Relaxed surfaces of BaPd4Ag8 (I4/mmm)

Miller indices refer to the conventional cell with roughly a = 9.5 Å, c = 5.6 Å. A slab's termination, or an adsorbate's site, needn't be the most stable one. Unless it was free, the lattice is the bulk crystal's, which may come from another functional.

A (111) slab (64 Ag, 8 Ba and 32 Pd atoms), relaxed in RPBE:
104
Lattice="11.1675 0 0 -5.5416 21.6148 0 0 0 24.4654" pbc="T T F"
Ba 5.45 21.475 8.037
Ag 0.739 5.803 8.775
Ag 8.57 9.999 8.783
Ag 3.459 16.591 8.794
Ag 0.254 20.831 8.777
Ag 6.863 3.32 8.936
Ag 4.948 5.849 8.933
Ag -1.435 14.098 8.893
Ag -3.437 16.631 8.896
Ag 1.331 2.911 9.027
Pd 9.692 3.207 8.996
Pd 5.772 8.524 9.022
Pd -0.042 8.606 9.029
Ag 5.953 11.351 9.028
Pd 1.371 14.235 9.011
Pd -2.817 19.408 8.986
Pd 2.867 19.478 8.995
Ag 3.168 0.592 9.057
Ag 4.171 13.726 9.062
Pd 4.061 3.204 9.236
Pd 6.94 13.934 9.205
Ag 2.82 7.881 9.437
Ag -0.014 11.546 9.453
Ag 8.198 0.792 9.597
Ag 5.639 18.546 9.602
Ba 8.451 6.535 9.778
Ba 0.07 17.311 9.768
Ag 5.688 1.423 10.828
Ag 2.832 5.322 10.829
Ag -2.519 12.188 10.786
Ag 5.604 15.941 10.794
Ag 4.211 9.897 10.942
Ag 2.316 12.38 10.944
Ag 10.63 1.599 11.06
Pd 0.008 4.342 11.076
Pd 7.028 9.759 11.133
Pd 2.849 15.147 11.142
Pd -1.343 20.526 11.082
Ag -4.132 20.723 11.066
Pd 5.59 4.341 11.23
Pd 1.415 9.724 11.161
Pd -2.717 15.145 11.162
Pd 4.247 20.552 11.154
Ag 0.504 7.122 11.345
Ag 1.477 20.292 11.346
Ag -1.331 9.511 11.356
Ag 3.317 17.933 11.362
Ag 0.045 14.284 11.531
Ag -2.879 18.028 11.52
Ag 8.348 3.488 11.55
Ag 5.485 7.232 11.56
Ba 2.762 2.249 12.239
Ba 5.676 12.907 12.226
Ag 8.394 0.872 12.935
Ag 2.954 7.924 12.905
Ag 0.091 11.669 12.915
Ag 5.776 18.743 12.946
Ag -1.398 5.646 13.109
Ag 7.935 8.034 13.12
Ag 1.42 16.479 13.119
Ag -0.42 18.838 13.104
Pd 2.849 10.816 13.235
Pd 5.59 0.01 13.323
Pd 11.156 0.011 13.304
Pd 1.411 5.397 13.332
Pd 7.023 5.433 13.305
Pd -1.349 16.22 13.311
Pd -2.737 10.814 13.389
Ag -2.192 13.558 13.405
Ag 7.03 16.048 13.4
Pd 4.24 16.246 13.383
Ag 6.123 2.776 13.521
Ag 4.228 5.26 13.523
Ag 5.607 9.835 13.637
Ag 2.751 13.734 13.638
Ag -0.209 2.968 13.679
Ag -2.707 20.83 13.671
Ba -0.012 8.621 14.687
Ba 2.827 19.46 14.698
Ag 0.241 14.364 14.868
Ag -2.742 18.225 14.863
Ag 8.452 3.61 15.013
Ag 5.619 7.275 15.028
Pd 4.378 11.952 15.229
Pd 1.499 1.223 15.26
Ag 4.268 1.431 15.404
Ag 2.485 3.805 15.437
Pd 2.667 6.633 15.443
Pd 8.481 6.551 15.436
Ag 7.108 12.245 15.438
Ag 5.271 14.564 15.408
Pd 7.067 0.921 15.454
Ag 3.491 9.307 15.532
Ag 1.576 11.836 15.53
Pd -1.253 11.95 15.47
Pd 0.03 17.293 15.471
Pd 5.714 17.363 15.479
Ag 9.874 1.058 15.572
Ag -4.834 20.14 15.57
Ag -0.131 5.157 15.683
Ag 7.699 9.353 15.691
Ag 2.643 15.94 15.688
Ag -0.562 20.18 15.671
Ba -2.553 15.296 16.429

A (111) slab with H added as an adsorbate (64 Ag, 8 Ba, 1 H and 32 Pd atoms), relaxed in RPBE with the first 57 atoms held:
105
Lattice="11.1675 0 0 -5.5416 21.6148 0 0 0 24.4654" pbc="T T F"
Ba 5.45 21.475 6.787
Ag 0.739 5.803 7.525
Ag 8.57 9.999 7.533
Ag 3.459 16.591 7.544
Ag 0.254 20.831 7.527
Ag -1.435 14.098 7.643
Ag -3.437 16.631 7.646
Pd 9.692 3.207 7.746
Ag 6.863 3.32 7.686
Ag 4.948 5.849 7.683
Pd -2.817 19.408 7.736
Pd 2.867 19.478 7.745
Ag 3.168 0.592 7.807
Ag 1.331 2.911 7.777
Pd 5.772 8.524 7.772
Pd -0.042 8.606 7.779
Ag 5.953 11.351 7.778
Ag 4.171 13.726 7.812
Pd 1.371 14.235 7.761
Pd 4.061 3.204 7.986
Pd 6.94 13.934 7.955
Ag 2.82 7.881 8.187
Ag -0.014 11.546 8.203
Ag 8.198 0.792 8.347
Ag 5.639 18.546 8.352
Ba 8.451 6.535 8.528
Ba 0.07 17.311 8.518
Ag -2.519 12.188 9.536
Ag 5.604 15.941 9.544
Ag 5.688 1.423 9.578
Ag 2.832 5.322 9.579
Ag 4.211 9.897 9.692
Ag 2.316 12.38 9.694
Ag 10.63 1.599 9.81
Pd 0.008 4.342 9.826
Pd -1.343 20.526 9.832
Ag -4.132 20.723 9.816
Pd 1.415 9.724 9.911
Pd 7.028 9.759 9.883
Pd -2.717 15.145 9.912
Pd 2.849 15.147 9.892
Pd 4.247 20.552 9.904
Pd 5.59 4.341 9.98
Ag 0.504 7.122 10.095
Ag -1.331 9.511 10.106
Ag 3.317 17.933 10.112
Ag 1.477 20.292 10.096
Ag 8.348 3.488 10.3
Ag 5.485 7.232 10.31
Ag 0.045 14.284 10.281
Ag -2.879 18.028 10.27
Ba 2.762 2.249 10.989
Ba 5.676 12.907 10.976
Ag 8.394 0.872 11.685
Ag 2.954 7.924 11.655
Ag 0.091 11.669 11.665
Ag 5.776 18.743 11.696
Ag -0.409 18.827 11.847
Ag -1.41 5.657 11.853
Ag 7.927 8.034 11.871
Ag 1.425 16.476 11.872
Pd 2.847 10.813 11.987
Pd 5.587 0.001 12.081
Pd 11.142 0.005 12.07
Pd 1.402 5.391 12.084
Pd 7.011 5.429 12.061
Pd -2.738 10.812 12.14
Pd -1.347 16.215 12.058
Pd 4.243 16.248 12.134
Ag -2.192 13.556 12.153
Ag 7.033 16.047 12.151
Ag 6.135 2.765 12.265
Ag 4.216 5.264 12.27
Ag -0.246 2.977 12.406
Ag 5.605 9.831 12.383
Ag 2.757 13.735 12.387
Ag -2.71 20.782 12.387
Ba -0.015 8.631 13.433
Ba 2.835 19.46 13.449
Ag 0.246 14.359 13.61
Ag -2.732 18.211 13.625
Ag 8.448 3.619 13.778
Ag 5.606 7.28 13.779
Pd 1.555 1.236 13.989
Pd 4.381 11.958 13.975
Pd 7.096 0.905 14.199
Ag 4.326 1.369 14.216
Ag 2.43 3.862 14.241
Pd 8.465 6.56 14.187
Pd 2.648 6.651 14.183
Pd -1.251 11.948 14.219
Ag 7.111 12.245 14.189
Ag 5.279 14.568 14.156
Pd 0.036 17.276 14.224
Pd 5.718 17.363 14.23
Ag 9.905 1.072 14.326
Ag 3.496 9.318 14.292
Ag 1.579 11.843 14.284
Ag -4.82 20.14 14.309
Ag -0.154 5.202 14.427
Ag 7.69 9.357 14.442
Ag 2.653 15.944 14.442
Ag -0.539 20.144 14.418
H 2.701 2.096 14.988
Ba -2.537 15.289 15.181

A (111) slab with H added as an adsorbate (64 Ag, 8 Ba, 1 H and 32 Pd atoms), relaxed in RPBE with the first 57 atoms held:
105
Lattice="11.1675 0 0 -5.5416 21.6148 0 0 0 24.4654" pbc="T T F"
Ba 5.45 21.475 6.787
Ag 0.739 5.803 7.525
Ag 8.57 9.999 7.533
Ag 3.459 16.591 7.544
Ag 0.254 20.831 7.527
Ag -1.435 14.098 7.643
Ag -3.437 16.631 7.646
Pd 9.692 3.207 7.746
Ag 6.863 3.32 7.686
Ag 4.948 5.849 7.683
Pd -2.817 19.408 7.736
Pd 2.867 19.478 7.745
Ag 3.168 0.592 7.807
Ag 1.331 2.911 7.777
Pd 5.772 8.524 7.772
Pd -0.042 8.606 7.779
Ag 5.953 11.351 7.778
Ag 4.171 13.726 7.812
Pd 1.371 14.235 7.761
Pd 4.061 3.204 7.986
Pd 6.94 13.934 7.955
Ag 2.82 7.881 8.187
Ag -0.014 11.546 8.203
Ag 8.198 0.792 8.347
Ag 5.639 18.546 8.352
Ba 8.451 6.535 8.528
Ba 0.07 17.311 8.518
Ag -2.519 12.188 9.536
Ag 5.604 15.941 9.544
Ag 5.688 1.423 9.578
Ag 2.832 5.322 9.579
Ag 4.211 9.897 9.692
Ag 2.316 12.38 9.694
Ag 10.63 1.599 9.81
Pd 0.008 4.342 9.826
Pd -1.343 20.526 9.832
Ag -4.132 20.723 9.816
Pd 1.415 9.724 9.911
Pd 7.028 9.759 9.883
Pd -2.717 15.145 9.912
Pd 2.849 15.147 9.892
Pd 4.247 20.552 9.904
Pd 5.59 4.341 9.98
Ag 0.504 7.122 10.095
Ag -1.331 9.511 10.106
Ag 3.317 17.933 10.112
Ag 1.477 20.292 10.096
Ag 8.348 3.488 10.3
Ag 5.485 7.232 10.31
Ag 0.045 14.284 10.281
Ag -2.879 18.028 10.27
Ba 2.762 2.249 10.989
Ba 5.676 12.907 10.976
Ag 8.394 0.872 11.685
Ag 2.954 7.924 11.655
Ag 0.091 11.669 11.665
Ag 5.776 18.743 11.696
Ag -1.392 5.656 11.862
Ag 7.942 8.041 11.871
Ag 1.423 16.479 11.868
Ag -0.422 18.835 11.854
Pd 7.029 5.437 12.048
Pd 2.845 10.824 11.992
Pd 5.589 0.006 12.075
Pd 11.154 0.012 12.053
Pd 1.414 5.397 12.08
Pd -2.75 10.828 12.144
Pd -1.349 16.215 12.064
Pd 4.239 16.24 12.132
Ag -2.197 13.555 12.165
Ag 7.031 16.048 12.154
Ag 6.126 2.776 12.27
Ag 4.229 5.259 12.271
Ag -0.204 2.974 12.431
Ag 5.593 9.814 12.361
Ag 2.765 13.713 12.401
Ag -2.708 20.823 12.417
Ba 2.825 19.459 13.442
Ba -0.023 8.675 13.491
Ag 0.261 14.368 13.59
Ag -2.743 18.218 13.617
Ag 8.46 3.617 13.752
Ag 5.62 7.264 13.774
Pd 1.501 1.22 14.005
Pd 4.404 11.943 13.97
Pd 7.069 0.917 14.203
Ag 4.269 1.429 14.153
Ag 2.483 3.806 14.182
Pd 2.664 6.633 14.191
Pd 8.484 6.564 14.186
Pd -1.199 11.925 14.247
Ag 7.141 12.287 14.159
Ag 5.267 14.565 14.161
Pd 0.033 17.288 14.222
Pd 5.707 17.363 14.228
Ag 9.874 1.06 14.32
Ag 3.51 9.3 14.28
Ag -4.832 20.135 14.314
Ag -0.123 5.185 14.432
Ag 7.639 9.359 14.436
Ag 1.626 11.794 14.368
Ag 2.654 15.951 14.439
Ag -0.561 20.176 14.422
Ba -2.523 15.281 15.181
H 0.03 11.564 15.36

A (110) slab (16 Ag, 2 Ba and 8 Pd atoms), relaxed in RPBE with the first 11 atoms held:
26
Lattice="5.6048 0 0 2.8024 6.83 0 0 0 27.8889" pbc="T T F"
Ag 2.802 1.571 11.588
Ag 5.605 5.259 11.588
Ba 0 0 13.159
Pd 1.401 3.415 13.159
Pd 4.204 3.415 13.159
Ag 2.802 1.571 14.73
Ag 5.605 5.259 14.73
Ag 5.605 2.392 15.551
Ag 2.802 4.438 15.551
Pd 1.401 0 16.574
Pd 4.204 0 16.574
Ag 5.605 1.749 7.98
Ag 2.802 5.081 7.98
Ag 2.802 2.278 8.713
Ag 5.605 4.552 8.713
Pd 1.375 0 9.741
Pd 4.23 0 9.741
Ag 5.605 2.44 10.762
Ag 2.802 4.39 10.762
Ag 2.802 2.383 17.599
Ag 5.605 4.447 17.599
Ag 5.605 1.544 18.424
Ag 2.802 5.286 18.424
Pd 1.401 3.415 19.907
Pd 4.204 3.415 19.907
Ba 2.802 0 19.961

A (110) slab with H added as an adsorbate (16 Ag, 2 Ba, 1 H and 8 Pd atoms), relaxed in RPBE with the first 19 atoms held:
27
Lattice="5.6048 0 0 2.8024 6.83 0 0 0 27.8889" pbc="T T F"
Ag 5.605 1.749 6.73
Ag 2.802 5.081 6.73
Ag 2.802 2.278 7.463
Ag 5.605 4.552 7.463
Pd 1.375 0 8.491
Pd 4.23 0 8.491
Ag 5.605 2.44 9.512
Ag 2.802 4.39 9.512
Ag 2.802 1.571 10.338
Ag 5.605 5.259 10.338
Ba 0 0 11.909
Pd 1.401 3.415 11.909
Pd 4.204 3.415 11.909
Ag 2.802 1.571 13.48
Ag 5.605 5.259 13.48
Ag 5.605 2.392 14.301
Ag 2.802 4.438 14.301
Pd 1.401 0 15.324
Pd 4.204 0 15.324
Ag 2.802 2.382 16.335
Ag 5.605 4.457 16.358
Ag 5.605 1.554 17.158
Ag 2.802 5.302 17.19
Ba 2.802 0.047 18.73
Pd 4.222 3.418 18.673
Pd 6.988 3.418 18.673
H 2.802 3.293 19.678

A (110) slab with H added as an adsorbate (16 Ag, 2 Ba, 1 H and 8 Pd atoms), relaxed in RPBE with the first 19 atoms held:
27
Lattice="5.6048 0 0 2.8024 6.83 0 0 0 27.8889" pbc="T T F"
Ag 5.605 1.749 6.73
Ag 2.802 5.081 6.73
Ag 2.802 2.278 7.463
Ag 5.605 4.552 7.463
Pd 1.375 0 8.491
Pd 4.23 0 8.491
Ag 5.605 2.44 9.512
Ag 2.802 4.39 9.512
Ag 2.802 1.571 10.338
Ag 5.605 5.259 10.338
Ba 0 0 11.909
Pd 1.401 3.415 11.909
Pd 4.204 3.415 11.909
Ag 2.802 1.571 13.48
Ag 5.605 5.259 13.48
Ag 5.605 2.392 14.301
Ag 2.802 4.438 14.301
Pd 1.401 0 15.324
Pd 4.204 0 15.324
Ag 2.807 2.377 16.339
Ag 5.6 4.453 16.339
Ag 5.612 1.555 17.161
Ag 2.795 5.275 17.161
Pd 1.401 3.415 18.668
Pd 4.204 3.415 18.699
Ba 2.802 0 18.786
H 4.204 3.415 20.289
